Relaxed structures from a DFT study of the aqueous equilibrium [YF(H2O)7]²⁺ + F⁻ ⇌ [YF2(H2O)6]⁺ + H2O

They can include metastable forms and fragments. Learned potentials proposed many of the starting structures.

A dissolved species (1 F, 14 H, 7 O and 1 Y atoms, charge +2, singlet), relaxed in B3LYP-D4 in a continuum of water:
23
pbc="F F F"
Y -0.263 -0.1 0.13
F -1.925 -0.716 1.271
O 0.641 -2.329 0.454
O 2.177 0.055 -0.036
O -2.155 1.122 -0.814
O 0.057 2.201 0.797
O 0.383 0.947 -1.99
O -1.087 -1.579 -1.619
O 0.538 -0.069 2.435
H 0.056 -3.092 0.32
H 1.066 -2.476 1.314
H 2.562 0.943 0.04
H 2.709 -0.509 0.548
H -2.05 2.057 -1.052
H -2.936 1.084 -0.24
H 0.112 2.868 0.094
H 0.784 2.399 1.408
H -0.252 0.946 -2.723
H 1.225 0.655 -2.375
H -1.54 -2.392 -1.344
H -1.683 -1.156 -2.258
H 0.094 -0.688 3.036
H 1.488 -0.172 2.604

A dissolved species (1 F, 16 H, 8 O and 1 Y atoms, charge +2, singlet), relaxed in B3LYP-D4 in a continuum of water:
26
pbc="F F F"
Y -0.093 0.121 0.078
F -1.272 1.652 1.059
O -0.518 -0.874 -2.173
O 1.95 -0.99 0.969
O -2.466 -0.494 0.024
O -0.306 -2.348 0.16
O 1.38 1.914 0.883
O -0.723 1.855 -1.537
O 1.847 0.334 -1.451
O -0.362 -0.438 2.452
H -0.812 -1.797 -2.139
H -1.15 -0.414 -2.747
H 2.136 -0.87 1.913
H 2.763 -0.741 0.504
H -2.959 0.308 0.262
H -2.859 -0.817 -0.801
H -1.139 -2.71 0.499
H 0.396 -2.751 0.697
H 2.194 1.687 1.359
H 0.85 2.448 1.497
H -0.058 2.201 -2.153
H -1.026 2.615 -1.014
H 2.296 1.194 -1.476
H 1.595 0.139 -2.368
H -1.078 0.121 2.794
H -0.586 -1.347 2.708

A dissolved species (1 F, 14 H, 7 O and 1 Y atoms, charge +2, singlet), relaxed in B3LYP-D4 in a continuum of water:
23
pbc="F F F"
Y -0.318 -0.032 -0.216
F -1.889 -0.259 -1.604
O 0.97 1.646 1.069
O 0.095 -2.172 -1.327
O -0.551 2.151 -1.284
O -1.595 -1.68 1.044
O 1.629 0.32 -1.584
O 1.317 -1.232 1.149
O -1.802 1.085 1.324
H 1.933 1.614 0.952
H 0.829 1.637 2.029
H 1.004 -2.464 -1.495
H -0.368 -2.247 -2.177
H -0.31 2.933 -0.762
H -1.429 2.337 -1.653
H -1.402 -2.6 0.8
H -1.539 -1.652 2.013
H 2.373 -0.3 -1.516
H 2.023 1.206 -1.617
H 1.367 -2.198 1.069
H 2.235 -0.92 1.124
H -2.719 0.773 1.387
H -1.854 2.053 1.277

A dissolved species (1 F, 14 H, 7 O and 1 Y atoms, charge +2, singlet), relaxed in B3LYP-D4 in a continuum of water:
23
pbc="F F F"
Y 0.284 -0.125 0.119
F 2.098 -0.832 0.928
O 0.24 -1.85 -1.567
O -0.875 0.649 2.077
O -0.32 -2.095 1.437
O 1.7 0.483 -1.773
O 1.514 1.888 0.773
O -0.835 1.848 -0.779
O -2.066 -0.736 -0.321
H 2.219 1.707 1.415
H -0.21 -2.68 -1.339
H -2.74 -0.151 0.06
H 0.382 -2.755 1.549
H -0.301 2.51 -1.246
H -0.594 1.483 2.484
H 1.296 0.477 -2.656
H 2.114 1.356 -1.684
H -0.964 0.012 2.804
H -2.322 -0.852 -1.25
H -1.11 -2.588 1.163
H 1.077 -2.11 -1.985
H 1.034 2.656 1.121
H -1.621 1.706 -1.331

A dissolved species with 12 outer waters (1 F, 38 H, 19 O and 1 Y atoms, charge +2, singlet), relaxed in B3LYP-D4 in a continuum of water:
59
pbc="F F F"
Y 0.052 0.045 -0.57
F -1.925 -0.141 -1.624
O 1.43 1.595 0.696
O 0.186 -1.978 -1.911
O -0.294 2.115 -1.821
O -1.086 -1.504 0.929
O 1.962 0.419 -2.01
O 1.794 -1.338 0.425
O -1.341 1.253 0.969
H 2.379 1.513 0.509
H 1.338 1.5 1.683
H 1.11 -2.25 -2.086
H -0.226 -1.835 -2.792
H 0.088 2.91 -1.373
H -1.249 2.323 -1.932
H -0.65 -2.382 1.035
H -2.029 -1.67 0.673
H 2.506 -0.39 -2.12
H 1.644 0.648 -2.917
H 1.456 -2.226 0.697
H 2.308 -1.021 1.209
H -2.095 0.775 1.342
H -1.659 2.174 0.793
O 0.597 -3.567 1.428
H 0.706 -4.51 1.236
H 0.875 -3.416 2.371
O -3.063 2.263 -1.886
H -3.524 2.4 -2.727
H -2.882 1.297 -1.819
O 1.203 1.191 3.337
H 1.132 1.92 3.97
H 0.441 0.58 3.51
O 0.52 4.128 -0.152
H -0.414 4.159 0.141
H 0.903 3.364 0.329
O 1.326 -2.662 3.87
H 2.068 -2.092 3.575
H 0.57 -2.036 3.923
O -3.584 -1.575 -0.108
H -3.126 -1.07 -0.818
H -3.86 -2.407 -0.52
O 0.63 1.195 -4.303
H 0.007 0.441 -4.391
H 0.225 1.736 -3.594
O -2.248 3.727 0.32
H -2.931 4.127 0.879
H -2.708 3.388 -0.479
O 3.005 -2.137 -1.905
H 2.889 -2.01 -0.938
H 3.832 -2.625 -2.03
O -0.691 -0.739 3.573
H -1.514 -0.635 4.073
H -0.955 -0.96 2.648
O 3.061 -0.714 2.753
H 4.004 -0.51 2.84
H 2.571 0.074 3.086
O -1.203 -0.937 -4.058
H -1.701 -0.594 -3.28
H -1.858 -1.33 -4.653

A dissolved species with 12 outer waters (1 F, 40 H, 20 O and 1 Y atoms, charge +2, singlet), relaxed in B3LYP-D4 in a continuum of water:
62
pbc="F F F"
Y -0.282 0.026 -0.309
F -0.331 1.725 1.194
O -1.349 -0.411 -2.567
O 1.517 -0.893 1.099
O -2.758 0.068 -0.317
O -0.817 -2.371 -0.467
O 1.763 1.439 -0.782
O -0.933 2.119 -1.469
O 1.386 -1.091 -1.79
O -1.122 -0.711 1.901
H -1.133 -1.293 -2.928
H -1.076 0.228 -3.264
H 1.533 -0.363 1.933
H 2.413 -0.751 0.713
H -3.279 0.761 0.176
H -2.976 0.173 -1.258
H -1.757 -2.56 -0.235
H -0.276 -2.896 0.176
H 2.601 1.059 -0.424
H 1.689 2.36 -0.454
H -0.768 2.13 -2.44
H -0.492 2.914 -1.12
H 1.764 -0.484 -2.459
H 1.009 -1.828 -2.312
H -1.624 -0.071 2.438
H -1.439 -1.605 2.156
O 5.393 0.963 2.199
H 6.321 1.149 1.986
H 5.433 0.33 2.933
O -0.295 -2.976 -3.037
H -0.369 -3.844 -3.46
H -0.568 -3.086 -2.097
O -0.382 1.636 -4.107
H 0.598 1.513 -4.086
H -0.603 2.081 -4.938
O 3.9 0.023 0.127
H 4.494 0.34 0.853
H 4.471 -0.403 -0.531
O 0.663 -3.529 1.501
H 1.061 -2.632 1.549
H -0.12 -3.5 2.084
O -4.186 1.84 1.101
H -3.576 1.916 1.875
H -4.21 2.725 0.707
O -3.454 -2.525 0.297
H -4.138 -2.886 -0.286
H -3.41 -1.556 0.11
O 1.481 1.013 3.073
H 1.025 0.806 3.902
H 0.786 1.394 2.491
O -2.005 -3.261 2.531
H -2.68 -3.176 1.822
H -2.497 -3.336 3.362
O 2.174 1.064 -3.44
H 2.144 1.433 -2.525
H 3.04 1.299 -3.805
O -2.243 1.689 2.985
H -2.078 2.166 3.812
H -1.486 1.895 2.386
O 0.748 3.847 0.104
H 0.326 3.252 0.765
H 0.984 4.664 0.568

A dissolved species (2 F, 12 H, 6 O and 1 Y atoms, charge +1, singlet), relaxed in B3LYP-D4 in a continuum of water:
21
pbc="F F F"
Y 0.309 -0.359 -0.187
F 1.813 -0.073 -1.665
F 0.572 -2.45 0.1
O -0.645 -1.098 -2.347
O -0.398 0.216 2.097
O 1.273 1.895 0.321
O 2.269 -0.581 1.299
O -1.994 -1.264 0.171
O -1.353 1.35 -0.779
H 0.686 2.584 0.671
H 0.049 -1.377 -2.964
H 2.884 0.169 1.277
H -1.007 2.214 -1.053
H -2.646 -0.716 0.636
H -1.276 0.615 2.204
H 1.722 2.3 -0.438
H -1.971 -2.104 0.658
H 0.203 0.767 2.622
H 2.811 -1.369 1.138
H -1.281 -1.83 -2.318
H -2.02 1.114 -1.443

A dissolved species (2 F, 10 H, 5 O and 1 Y atoms, charge +1, singlet), relaxed in B3LYP-D4 in a continuum of water:
18
pbc="F F F"
Y 0.116 -0.374 0.585
F -0.222 -2.452 0.827
F 1.167 0.024 2.363
O -1.003 1.794 0.591
O -2.005 -0.564 1.724
O -0.908 -0.37 -1.613
O 1.596 1.389 -0.33
O 1.973 -1.447 -0.527
H -2.736 0.073 1.744
H 1.903 -2.384 -0.766
H 2.492 1.422 0.043
H -0.542 2.49 0.096
H -1.143 0.474 -2.03
H -0.545 -0.923 -2.324
H -2.411 -1.445 1.735
H 1.722 1.406 -1.293
H -1.948 1.912 0.405
H 2.494 -1.024 -1.228

A dissolved species (2 F, 8 H, 4 O and 1 Y atoms, charge +1, singlet), relaxed in B3LYP-D4 in a continuum of water:
15
pbc="F F F"
Y -0.577 -0.005 -0.608
F -2.66 -0.145 -0.479
F -0.215 0.385 -2.631
O -0.455 -2.372 -0.738
O -0.426 -0.014 1.799
O 1.797 -0.331 -0.281
O -0.33 2.339 -0.255
H 0.354 -2.855 -0.507
H -1.197 -2.937 -0.47
H 0.297 0.439 2.261
H -1.225 0.158 2.324
H 2.43 0.263 -0.715
H 2.163 -0.511 0.6
H 0.11 2.901 -0.913
H -0.066 2.684 0.614

A dissolved species (2 F, 14 H, 7 O and 1 Y atoms, charge +1, singlet), relaxed in B3LYP-D4 in a continuum of water:
24
pbc="F F F"
Y 0.007 0.073 -0.077
F 1.372 0.179 -1.8
F -0.519 1.35 1.625
O -0.107 2.312 -1.103
O -1.087 -0.79 -2.117
O 2.217 0.939 0.611
O -2.423 0.785 -0.183
O -1.513 -1.719 0.684
O 1.211 -2.066 -0.35
O 0.648 -0.905 2.261
H 0.334 -0.065 2.648
H 0.699 2.456 -1.624
H 2.262 1.714 1.192
H -2.427 1.43 0.545
H 1.645 -2.481 0.411
H -2.425 -1.401 0.769
H -0.349 -0.946 -2.728
H -1.254 -2.023 1.57
H 1.601 -0.927 2.437
H -0.186 3.078 -0.514
H -1.592 -1.618 -2.087
H 2.655 1.196 -0.217
H 1.92 -1.855 -0.981
H -2.686 1.283 -0.972

A dissolved species (2 F, 14 H, 7 O and 1 Y atoms, charge +1, singlet), relaxed in B3LYP-D4 in a continuum of water:
24
pbc="F F F"
Y 0.014 0.071 -0.084
F 1.381 0.169 -1.802
F -0.501 1.345 1.626
O -0.1 2.307 -1.114
O -1.105 -0.785 -2.106
O 2.226 0.936 0.605
O -2.413 0.79 -0.176
O -1.504 -1.715 0.699
O 1.21 -2.073 -0.36
O 0.666 -0.907 2.263
H 0.35 -0.06 2.635
H 0.709 2.457 -1.629
H 2.273 1.709 1.189
H -2.412 1.438 0.549
H 1.664 -2.477 0.395
H -2.415 -1.393 0.791
H -0.406 -1.043 -2.729
H -1.238 -2.012 1.584
H 1.62 -0.922 2.436
H -0.197 3.08 -0.537
H -1.706 -1.544 -2.047
H 2.665 1.195 -0.222
H 1.904 -1.851 -1.003
H -2.682 1.284 -0.966

A dissolved species (2 F, 14 H, 7 O and 1 Y atoms, charge +1, singlet), relaxed in B3LYP-D4 in a continuum of water:
24
pbc="F F F"
Y 0.014 0.067 -0.08
F 1.387 0.168 -1.795
F -0.533 1.35 1.614
O -0.112 2.296 -1.123
O -1.07 -0.785 -2.132
O 2.199 0.962 0.635
O -2.424 0.779 -0.182
O -1.516 -1.725 0.66
O 1.219 -2.072 -0.348
O 0.637 -0.904 2.253
H 0.319 -0.07 2.65
H 0.699 2.442 -1.637
H 2.214 1.698 1.267
H -2.398 1.414 0.555
H 1.644 -2.495 0.415
H -2.426 -1.398 0.74
H -0.32 -0.924 -2.733
H -1.269 -2.04 1.544
H 1.588 -0.931 2.44
H -0.205 3.069 -0.545
H -1.558 -1.623 -2.111
H 2.661 1.28 -0.157
H 1.934 -1.856 -0.968
H -2.684 1.296 -0.961

A dissolved species with 12 outer waters (2 F, 36 H, 18 O and 1 Y atoms, charge +1, singlet), relaxed in B3LYP-D4 in a continuum of water:
57
pbc="F F F"
Y 0.37 -0.1 -0.488
F 1.959 -0.248 -2.003
F 1.325 -1.909 0.37
O -0.353 -1.798 -2.097
O -0.531 1.324 1.34
O 0.89 2.178 -1.229
O 2.311 0.622 0.939
O -1.526 -1.402 0.519
O -1.579 0.776 -1.567
H 0.422 2.901 -0.757
H 0.025 -1.676 -2.997
H 2.771 1.405 0.557
H -2.019 1.653 -1.427
H -2.078 -0.892 1.156
H -1.409 1.044 1.689
H 1.846 2.388 -1.141
H -1.194 -2.156 1.053
H 0.052 1.3 2.136
H 2.996 -0.086 0.953
H -1.328 -1.852 -2.203
H -2.289 0.121 -1.733
O -2.626 0.069 2.532
H -2.043 -0.333 3.229
H -3.491 0.241 2.93
O 1.192 -1.202 -4.33
H 0.837 -0.496 -4.891
H 1.607 -0.739 -3.562
O -5.407 -2.821 -2.476
H -5.306 -3.782 -2.567
H -6.125 -2.713 -1.833
O -0.686 -1.043 4.062
H 0.027 -0.388 3.906
H -0.448 -1.809 3.494
O -0.095 -3.073 2.213
H 0.592 -2.764 1.569
H 0.001 -4.034 2.285
O 4.542 0.066 -1.552
H 4.623 -0.49 -0.753
H 3.598 -0.08 -1.812
O -2.795 3.176 -1.178
H -2.093 3.608 -0.636
H -2.835 3.689 -1.999
O -0.651 3.85 0.361
H -0.38 4.58 0.937
H -0.639 3.028 0.911
O 1.233 0.931 3.406
H 1.838 0.832 2.632
H 1.59 1.652 3.945
O 3.915 -1.617 0.714
H 4.242 -2.043 1.52
H 2.994 -1.952 0.581
O -3.067 -1.54 -1.782
H -3.905 -2.016 -1.984
H -2.833 -1.723 -0.85
O 3.595 2.456 -0.64
H 4.131 1.703 -0.997
H 4.207 3.183 -0.456

A dissolved species with 12 outer waters (2 F, 38 H, 19 O and 1 Y atoms, charge +1, singlet), relaxed in B3LYP-D4 in a continuum of water:
60
pbc="F F F"
Y 0.522 0.054 -0.994
F 1.831 0.475 -2.784
F -0.471 1.107 0.739
O 0.312 2.389 -1.769
O -0.351 -1.174 -2.95
O 2.53 1.208 -0.087
O -1.921 0.585 -1.576
O -0.744 -1.799 -0.167
O 2.14 -1.803 -1.228
O 1.493 -0.918 1.261
H 0.99 -0.592 2.043
H 1.093 2.599 -2.303
H 2.291 1.894 0.577
H -2.224 1.428 -1.171
H 1.933 -2.601 -0.718
H -1.338 -2.328 -0.742
H 0.345 -1.601 -3.486
H -0.975 -1.995 0.767
H 2.348 -0.461 1.291
H 0.166 3.171 -1.179
H -1.051 -1.849 -2.808
H 3.084 1.652 -0.769
H 2.278 -2.094 -2.153
H -2.019 0.702 -2.533
O 3.881 2.041 -2.348
H 3.138 1.482 -2.689
H 3.694 2.937 -2.665
O -2.35 -2.89 -2.121
H -2.617 -3.812 -2.246
H -3.14 -2.396 -1.778
O -4.069 -1.183 -0.941
H -3.972 -1.491 -0.009
H -3.362 -0.515 -1.071
O 1.228 -3.621 1.811
H 1.479 -2.692 1.597
H 1.866 -3.909 2.482
O -3.839 -2.25 1.605
H -4.304 -1.774 2.31
H -2.92 -2.361 1.937
O -0.272 0.062 3.174
H 0.221 0.712 3.721
H -0.517 0.545 2.354
O 2.169 -1.797 -3.996
H 2.731 -1.921 -4.774
H 2.212 -0.84 -3.752
O 1.26 2.055 4.43
H 0.838 2.623 5.095
H 2.098 1.778 4.833
O -0.209 4.495 -0.078
H 0.326 4.174 0.677
H -1.102 4.128 0.088
O -2.42 2.751 0.125
H -3.213 2.729 0.681
H -1.766 2.15 0.557
O -1.213 -2.47 2.519
H -0.89 -1.636 2.922
H -0.412 -3.033 2.42
O 1.263 2.889 1.728
H 1.356 2.731 2.691
H 0.564 2.256 1.447
